Relaxed crystal structures

Na3Li5F8 (F222), relaxed in r2SCAN:
{"group": "F222", "cell": {"a": 8.381, "b": 6.054, "c": 12.15}, "sites": [["Na", "4a", 0, 0, 0], ["Na", "8h", 0.25, 0.25, 0.1268], ["Li", "4b", 0, 0, 0.5], ["Li", "8h", 0.25, 0.25, 0.6348], ["Li", "8g", 0, 0, 0.2557], ["F", "8e", 0.2679, 0, 0], ["F", "16k", 0.9862, 0.2572, 0.1324], ["F", "8i", 0.25, 0.983, 0.25]]}

Na3Li5F8 (F222), relaxed in PBEsol:
{"group": "F222", "cell": {"a": 8.416, "b": 6.09, "c": 12.228}, "sites": [["Na", "4a", 0, 0, 0], ["Na", "8h", 0.25, 0.25, 0.1266], ["Li", "4b", 0, 0, 0.5], ["Li", "8h", 0.25, 0.25, 0.6355], ["Li", "8g", 0, 0, 0.2562], ["F", "8e", 0.2687, 0, 0], ["F", "16k", 0.9857, 0.2572, 0.1327], ["F", "8i", 0.25, 0.983, 0.25]]}
